Relaxed structures from a DFT study of the etch step (*C)3SiH + F(g) → (*C)3Si• + HF(g) (F• taking H) on 4H-SiC(0001), with one H on each top Si atom

They can include metastable forms, forms that only their symmetry keeps from distorting, and reference structures, such as a clean host or a free molecule. Many lattices were held, and may come from another functional. Learned potentials proposed many of the starting structures, and made any amorphous part.

A slab (48 C, 24 H and 48 Si atoms), relaxed in r2SCAN+rVV10 with the first 36 atoms held:
120
Lattice="10.6518 0 0 -5.3259 9.2248 0 0 0 25" pbc="T T F"
H 0 0 6
H 5.326 0 6
H 2.663 1.537 6
H 7.989 1.537 6
H 0 3.075 6
H 5.326 3.075 6
H -2.663 4.612 6
H 2.663 4.612 6
H 0 6.15 6
H 5.326 6.15 6
H -2.663 7.687 6
H 2.663 7.687 6
C 0 0 7.098
C 5.326 0 7.098
C 2.663 1.537 7.098
C 7.989 1.537 7.098
C 0 3.075 7.098
C 5.326 3.075 7.098
C -2.663 4.612 7.098
C 2.663 4.612 7.098
C 0 6.15 7.098
C 5.326 6.15 7.098
C -2.663 7.687 7.098
C 2.663 7.687 7.098
Si 3.551 0 7.729
Si 8.877 0 7.729
Si 0.888 1.537 7.729
Si 6.214 1.537 7.729
Si -1.775 3.075 7.729
Si 3.551 3.075 7.729
Si 0.888 4.612 7.729
Si 6.213 4.612 7.729
Si -1.775 6.15 7.729
Si 3.551 6.15 7.729
Si -4.438 7.687 7.729
Si 0.888 7.687 7.729
C 3.551 0 9.617
C 8.877 0 9.617
C 0.888 1.537 9.617
C 6.213 1.537 9.617
C -1.775 3.075 9.617
C 3.551 3.075 9.617
C 0.888 4.612 9.617
C 6.213 4.613 9.617
C -1.775 6.15 9.617
C 3.55 6.15 9.617
C -4.438 7.687 9.617
C 0.888 7.687 9.617
Si 0 0 10.247
Si 5.326 0 10.247
Si 2.663 1.537 10.247
Si 7.989 1.538 10.247
Si 0 3.075 10.247
Si 5.326 3.075 10.247
Si -2.663 4.612 10.247
Si 2.663 4.612 10.247
Si 0 6.15 10.247
Si 5.326 6.15 10.247
Si -2.663 7.687 10.246
Si 2.663 7.687 10.247
C 0 0 12.131
C 5.326 0 12.131
C 2.663 1.537 12.131
C 7.989 1.537 12.131
C 0 3.075 12.131
C 5.326 3.075 12.131
C -2.663 4.612 12.131
C 2.663 4.612 12.131
C 0 6.15 12.131
C 5.326 6.15 12.131
C -2.663 7.687 12.131
C 2.663 7.687 12.131
Si 1.775 0 12.766
Si 7.101 0 12.766
Si -0.887 1.537 12.766
Si 4.439 1.537 12.766
Si 1.775 3.075 12.765
Si 7.101 3.075 12.766
Si -0.888 4.612 12.766
Si 4.438 4.612 12.766
Si -3.55 6.15 12.765
Si 1.775 6.15 12.765
Si -0.888 7.687 12.766
Si 4.438 7.687 12.765
C 1.775 0 14.658
C 7.101 0 14.658
C -0.888 1.537 14.658
C 4.438 1.537 14.658
C 1.775 3.075 14.658
C 7.102 3.075 14.658
C -0.888 4.612 14.658
C 4.438 4.612 14.658
C -3.55 6.15 14.658
C 1.775 6.15 14.658
C -0.887 7.688 14.658
C 4.438 7.687 14.658
Si 0 0 15.276
Si 5.326 0 15.276
Si 2.663 1.538 15.275
Si 7.989 1.537 15.275
Si 0 3.075 15.274
Si 5.326 3.075 15.275
Si -2.663 4.613 15.276
Si 2.663 4.612 15.275
Si 0 6.15 15.275
Si 5.326 6.15 15.275
Si -2.663 7.687 15.275
Si 2.663 7.687 15.274
H 0 -0.001 16.766
H 5.326 0 16.765
H 2.663 1.537 16.765
H 7.988 1.538 16.765
H 0 3.075 16.764
H 5.326 3.075 16.765
H -2.663 4.613 16.766
H 2.663 4.612 16.765
H 0 6.15 16.765
H 5.327 6.15 16.765
H -2.663 7.687 16.765
H 2.663 7.687 16.764

A slab (48 C, 1 F, 24 H and 48 Si atoms, net moment 1 μB), relaxed in r2SCAN+rVV10 with the first 36 atoms held:
121
Lattice="10.6518 0 0 -5.3259 9.2248 0 0 0 25" pbc="T T F"
H 0 0 6
H 5.326 0 6
H 2.663 1.537 6
H 7.989 1.537 6
H 0 3.075 6
H 5.326 3.075 6
H -2.663 4.612 6
H 2.663 4.612 6
H 0 6.15 6
H 5.326 6.15 6
H -2.663 7.687 6
H 2.663 7.687 6
C 0 0 7.098
C 5.326 0 7.098
C 2.663 1.537 7.098
C 7.989 1.537 7.098
C 0 3.075 7.098
C 5.326 3.075 7.098
C -2.663 4.612 7.098
C 2.663 4.612 7.098
C 0 6.15 7.098
C 5.326 6.15 7.098
C -2.663 7.687 7.098
C 2.663 7.687 7.098
Si 3.551 0 7.729
Si 8.877 0 7.729
Si 0.888 1.537 7.729
Si 6.214 1.537 7.729
Si -1.775 3.075 7.729
Si 3.551 3.075 7.729
Si 0.888 4.612 7.729
Si 6.213 4.612 7.729
Si -1.775 6.15 7.729
Si 3.551 6.15 7.729
Si -4.438 7.687 7.729
Si 0.888 7.687 7.729
C 3.551 0 9.617
C 8.877 0 9.617
C 0.888 1.537 9.617
C 6.214 1.538 9.617
C -1.775 3.075 9.617
C 3.55 3.075 9.617
C 0.888 4.612 9.617
C 6.213 4.612 9.617
C -1.775 6.15 9.617
C 3.55 6.15 9.617
C -4.438 7.687 9.617
C 0.888 7.688 9.617
Si 0 0 10.248
Si 5.326 0 10.248
Si 2.663 1.537 10.248
Si 7.989 1.537 10.246
Si 0 3.074 10.246
Si 5.325 3.075 10.246
Si -2.663 4.612 10.245
Si 2.663 4.612 10.248
Si 5.325 6.15 10.246
Si 0 6.15 10.246
Si -2.662 7.688 10.246
Si 2.663 7.687 10.248
C 0.001 -0.001 12.132
C 5.326 0.001 12.132
C 2.663 1.537 12.132
C 7.99 1.536 12.131
C 0 3.073 12.131
C 5.325 3.075 12.13
C -2.663 4.612 12.131
C 2.663 4.612 12.132
C 5.325 6.149 12.13
C 0 6.151 12.131
C -2.662 7.688 12.131
C 2.663 7.687 12.132
Si 1.776 0 12.768
Si 7.101 0 12.768
Si -0.887 1.536 12.767
Si 4.438 1.537 12.768
Si 1.776 3.075 12.768
Si 7.1 3.072 12.759
Si -0.885 4.612 12.759
Si 4.437 4.612 12.767
Si 1.776 6.15 12.768
Si -3.552 6.153 12.759
Si -0.887 7.688 12.768
Si 4.438 7.687 12.768
C 1.776 0 14.66
C 7.102 0 14.66
C -0.887 1.537 14.659
C 4.438 1.537 14.66
C 1.776 3.075 14.659
C 7.097 3.067 14.657
C -0.878 4.612 14.657
C 4.438 4.612 14.66
C 1.776 6.15 14.66
C -3.555 6.158 14.656
C -0.887 7.687 14.659
C 4.438 7.687 14.66
Si -2.663 4.612 15.22
Si 5.326 0.001 15.28
Si 2.663 1.537 15.279
Si 7.991 1.533 15.282
Si 0.003 3.071 15.282
Si 5.321 3.075 15.283
Si 2.663 4.612 15.28
Si 5.322 6.15 15.283
Si 0.003 6.154 15.282
Si -2.66 7.691 15.282
Si 2.663 7.687 15.279
Si -5.325 9.224 15.28
H 0 0 16.768
H 5.326 0 16.768
H 2.663 1.538 16.768
H 7.988 1.541 16.77
H -0.002 3.077 16.77
H 5.33 3.076 16.771
H 2.663 4.612 16.768
H -0.002 6.147 16.77
H 5.331 6.149 16.771
H -2.664 7.683 16.77
H 2.663 7.687 16.768
H 7.926 4.614 17.621
F 7.835 4.622 18.558

A slab (48 C, 1 F, 24 H and 48 Si atoms, net moment 1 μB), relaxed in r2SCAN+rVV10 with the first 36 atoms held:
121
Lattice="10.6518 0 0 -5.3259 9.2248 0 0 0 25" pbc="T T F"
H 0 0 6
H 5.326 0 6
H 2.663 1.537 6
H 7.989 1.537 6
H 0 3.075 6
H 5.326 3.075 6
H -2.663 4.612 6
H 2.663 4.612 6
H 0 6.15 6
H 5.326 6.15 6
H -2.663 7.687 6
H 2.663 7.687 6
C 0 0 7.098
C 5.326 0 7.098
C 2.663 1.537 7.098
C 7.989 1.537 7.098
C 0 3.075 7.098
C 5.326 3.075 7.098
C -2.663 4.612 7.098
C 2.663 4.612 7.098
C 0 6.15 7.098
C 5.326 6.15 7.098
C -2.663 7.687 7.098
C 2.663 7.687 7.098
Si 3.551 0 7.729
Si 8.877 0 7.729
Si 0.888 1.537 7.729
Si 6.214 1.537 7.729
Si -1.775 3.075 7.729
Si 3.551 3.075 7.729
Si 0.888 4.612 7.729
Si 6.213 4.612 7.729
Si -1.775 6.15 7.729
Si 3.551 6.15 7.729
Si -4.438 7.687 7.729
Si 0.888 7.687 7.729
C 8.875 0.001 9.62
C 0.886 1.539 9.62
C 6.216 1.537 9.619
C -1.774 3.075 9.622
C 3.552 3.075 9.614
C 0.886 4.61 9.62
C 6.216 4.613 9.619
C -1.777 6.149 9.62
C 3.552 6.152 9.608
C -4.44 7.693 9.618
C 0.886 7.682 9.618
C -1.774 9.223 9.608
Si 2.665 1.533 10.235
Si 5.327 3.075 10.246
Si 2.665 4.617 10.235
Si 5.325 6.153 10.24
Si -2.663 7.69 10.242
Si 2.663 7.684 10.242
Si -0.001 9.222 10.24
Si -0.005 0.006 10.255
Si 7.992 1.539 10.256
Si -0.002 3.075 10.257
Si -2.66 4.611 10.256
Si -0.004 6.144 10.255
C 10.644 0.011 12.147
C 2.667 1.528 12.11
C 7.993 1.54 12.146
C 5.325 3.075 12.131
C -2.659 4.61 12.146
C 2.667 4.622 12.11
C -0.008 6.138 12.147
C 5.322 6.155 12.118
C -2.664 7.693 12.122
C 2.662 7.682 12.122
C -0.004 9.219 12.118
C 0 3.075 12.156
Si 1.792 3.075 12.727
Si -3.555 6.158 12.746
Si 1.77 9.216 12.746
Si 1.772 0.003 12.762
Si -0.888 1.55 12.812
Si 4.44 1.532 12.755
Si 7.097 3.075 12.781
Si -0.888 4.6 12.812
Si 4.439 4.617 12.755
Si 1.772 6.146 12.762
Si -0.891 7.683 12.763
Si 4.434 7.691 12.763
C 4.457 1.52 14.646
C 2.008 3.075 14.56
C 4.457 4.629 14.646
C 7.082 6.178 14.617
C 1.756 9.197 14.617
C 1.767 0.006 14.656
C 9.736 1.541 14.726
C 7.089 3.075 14.68
C -0.916 4.609 14.725
C 1.767 6.144 14.656
C -0.899 7.677 14.655
C 4.428 7.698 14.655
Si 10.649 0.001 15.297
Si 2.691 1.515 15.272
Si 7.918 1.492 15.295
Si 5.312 3.075 15.275
Si 2.692 4.636 15.273
Si 7.919 4.658 15.295
Si -0.003 6.149 15.296
Si 5.325 6.171 15.262
Si -2.674 7.689 15.264
Si 2.652 7.686 15.264
Si -0.001 9.203 15.263
Si -0.367 3.075 15.644
H 0.877 3.075 16.439
H 7.786 1.352 16.761
H 2.686 1.539 16.76
H 5.279 3.075 16.763
H 2.687 4.612 16.76
H 7.786 4.798 16.761
H 0.023 6.184 16.785
H 5.341 6.166 16.751
H -2.684 7.672 16.753
H 2.642 7.703 16.753
H -5.303 9.191 16.786
H 0.014 9.208 16.752
F -1.302 3.076 16.983

A slab (48 C, 1 F, 24 H and 48 Si atoms, net moment 1 μB), relaxed in r2SCAN+rVV10 with the first 36 atoms held:
121
Lattice="10.6518 0 0 -5.3259 9.2248 0 0 0 25" pbc="T T F"
H 0 0 6
H 5.326 0 6
H 2.663 1.537 6
H 7.989 1.537 6
H 0 3.075 6
H 5.326 3.075 6
H -2.663 4.612 6
H 2.663 4.612 6
H 0 6.15 6
H 5.326 6.15 6
H -2.663 7.687 6
H 2.663 7.687 6
C 0 0 7.098
C 5.326 0 7.098
C 2.663 1.537 7.098
C 7.989 1.537 7.098
C 0 3.075 7.098
C 5.326 3.075 7.098
C -2.663 4.612 7.098
C 2.663 4.612 7.098
C 0 6.15 7.098
C 5.326 6.15 7.098
C -2.663 7.687 7.098
C 2.663 7.687 7.098
Si 3.551 0 7.729
Si 8.877 0 7.729
Si 0.888 1.537 7.729
Si 6.214 1.537 7.729
Si -1.775 3.075 7.729
Si 3.551 3.075 7.729
Si 0.888 4.612 7.729
Si 6.213 4.612 7.729
Si -1.775 6.15 7.729
Si 3.551 6.15 7.729
Si -4.438 7.687 7.729
Si 0.888 7.687 7.729
C 3.551 0 9.617
C 8.877 0 9.617
C 0.888 1.537 9.617
C 6.213 1.537 9.617
C -1.775 3.075 9.617
C 3.55 3.075 9.617
C 0.888 4.612 9.617
C 6.213 4.612 9.617
C -1.775 6.15 9.617
C 3.551 6.15 9.617
C -4.438 7.687 9.617
C 0.888 7.688 9.617
Si 0 0 10.247
Si 5.326 0 10.248
Si 2.663 1.537 10.246
Si 7.988 1.538 10.246
Si 0 3.075 10.245
Si 5.326 3.075 10.248
Si -2.663 4.612 10.247
Si 2.663 4.613 10.247
Si 5.326 6.15 10.248
Si 0 6.15 10.246
Si -2.663 7.687 10.248
Si 2.663 7.687 10.248
C 0.001 -0.001 12.131
C 5.326 0 12.131
C 2.663 1.536 12.131
C 7.988 1.538 12.13
C 0 3.075 12.131
C 5.325 3.075 12.132
C 2.663 4.614 12.131
C 7.988 4.612 12.131
C 5.326 6.15 12.132
C 0.001 6.151 12.131
C -2.662 7.687 12.132
C 2.663 7.688 12.132
Si 7.101 0 12.768
Si 4.439 1.537 12.768
Si 9.763 1.535 12.76
Si 1.778 3.075 12.759
Si 7.101 3.075 12.768
Si -0.889 4.615 12.76
Si 4.439 4.613 12.768
Si -3.551 6.15 12.768
Si 1.776 6.151 12.767
Si -0.887 7.688 12.768
Si 4.439 7.687 12.768
Si -3.55 9.224 12.767
C 1.776 0 14.659
C 7.101 0 14.659
C 4.439 1.537 14.659
C 9.76 1.53 14.659
C 1.785 3.075 14.659
C 7.101 3.075 14.659
C -0.892 4.62 14.659
C 4.439 4.613 14.66
C -3.551 6.15 14.659
C 1.776 6.15 14.659
C -0.887 7.688 14.659
C 4.439 7.687 14.659
Si 0.001 3.075 15.223
Si 5.327 0 15.279
Si 2.666 1.533 15.281
Si 7.984 1.538 15.284
Si 5.326 3.075 15.28
Si 2.666 4.617 15.282
Si 7.984 4.612 15.284
Si 5.327 6.15 15.279
Si 0.002 6.154 15.282
Si -2.662 7.686 15.279
Si 2.663 7.688 15.279
Si -5.323 9.22 15.282
H 0.001 0.002 16.771
H 5.327 0 16.768
H 2.662 1.538 16.77
H 7.99 1.538 16.772
H 5.325 3.075 16.768
H -2.662 4.612 16.772
H 2.662 4.612 16.77
H 0 6.148 16.771
H 5.327 6.15 16.768
H -2.663 7.687 16.767
H 2.663 7.688 16.768
H -0.216 3.094 17.648
F -0.509 3.111 18.541

A slab (48 C, 23 H and 48 Si atoms, net moment 1 μB), relaxed in r2SCAN+rVV10 with the first 36 atoms held:
119
Lattice="10.6518 0 0 -5.3259 9.2248 0 0 0 25" pbc="T T F"
H 0 0 6
H 5.326 0 6
H 2.663 1.537 6
H 7.989 1.537 6
H 0 3.075 6
H 5.326 3.075 6
H -2.663 4.612 6
H 2.663 4.612 6
H 0 6.15 6
H 5.326 6.15 6
H -2.663 7.687 6
H 2.663 7.687 6
C 0 0 7.098
C 5.326 0 7.098
C 2.663 1.537 7.098
C 7.989 1.537 7.098
C 0 3.075 7.098
C 5.326 3.075 7.098
C -2.663 4.612 7.098
C 2.663 4.612 7.098
C 0 6.15 7.098
C 5.326 6.15 7.098
C -2.663 7.687 7.098
C 2.663 7.687 7.098
Si 3.551 0 7.729
Si 8.877 0 7.729
Si 0.888 1.537 7.729
Si 6.214 1.537 7.729
Si -1.775 3.075 7.729
Si 3.551 3.075 7.729
Si 0.888 4.612 7.729
Si 6.213 4.612 7.729
Si -1.775 6.15 7.729
Si 3.551 6.15 7.729
Si -4.438 7.687 7.729
Si 0.888 7.687 7.729
C 3.551 0 9.617
C 8.877 0 9.617
C 0.888 1.537 9.617
C 6.214 1.538 9.617
C -1.775 3.075 9.617
C 3.551 3.075 9.617
C 0.888 4.613 9.617
C 6.214 4.613 9.617
C -1.775 6.15 9.617
C 3.55 6.15 9.617
C -4.438 7.687 9.617
C 0.888 7.688 9.617
Si 0 0 10.248
Si 5.326 0 10.247
Si 2.663 1.538 10.247
Si 7.99 1.538 10.246
Si 0 3.075 10.246
Si 5.326 3.076 10.246
Si -2.663 4.613 10.247
Si 2.663 4.613 10.248
Si 5.326 6.149 10.246
Si 0 6.151 10.246
Si -2.662 7.687 10.246
Si 2.663 7.687 10.247
C 0.001 0 12.132
C 5.326 0.001 12.132
C 2.663 1.538 12.131
C 7.99 1.538 12.13
C 0 3.074 12.13
C 5.325 3.076 12.13
C -2.663 4.613 12.131
C 2.663 4.613 12.132
C 5.325 6.149 12.13
C 0 6.152 12.13
C -2.661 7.688 12.13
C 2.663 7.688 12.131
Si 1.776 0 12.766
Si 7.102 0.001 12.766
Si -0.887 1.537 12.766
Si 4.439 1.538 12.766
Si 1.775 3.075 12.766
Si 7.101 3.075 12.763
Si -0.886 4.613 12.763
Si 4.438 4.613 12.766
Si -3.551 6.151 12.763
Si 1.775 6.15 12.766
Si -0.887 7.688 12.766
Si 4.439 7.687 12.766
C 1.776 0.002 14.658
C 7.102 0 14.658
C -0.887 1.539 14.659
C 4.438 1.538 14.658
C 1.776 3.076 14.658
C 7.098 3.069 14.659
C -0.88 4.613 14.659
C 4.439 4.613 14.659
C -3.554 6.158 14.659
C 1.776 6.151 14.658
C -0.887 7.688 14.659
C 4.438 7.688 14.658
Si 0.001 0.001 15.276
Si 5.327 0.001 15.276
Si 2.663 1.538 15.275
Si 7.99 1.536 15.279
Si 0.002 3.074 15.279
Si 5.324 3.075 15.279
Si -2.663 4.613 15.259
Si 2.663 4.613 15.276
Si 0.002 6.152 15.279
Si 5.324 6.151 15.279
Si -2.662 7.691 15.279
Si 2.663 7.688 15.275
H 0 0.001 16.765
H 5.327 0.001 16.765
H 2.664 1.539 16.765
H 7.989 1.534 16.768
H 0.004 3.074 16.768
H 5.322 3.073 16.768
H 2.663 4.613 16.765
H 0.004 6.152 16.768
H 5.322 6.153 16.768
H -2.663 7.693 16.768
H 2.663 7.688 16.765
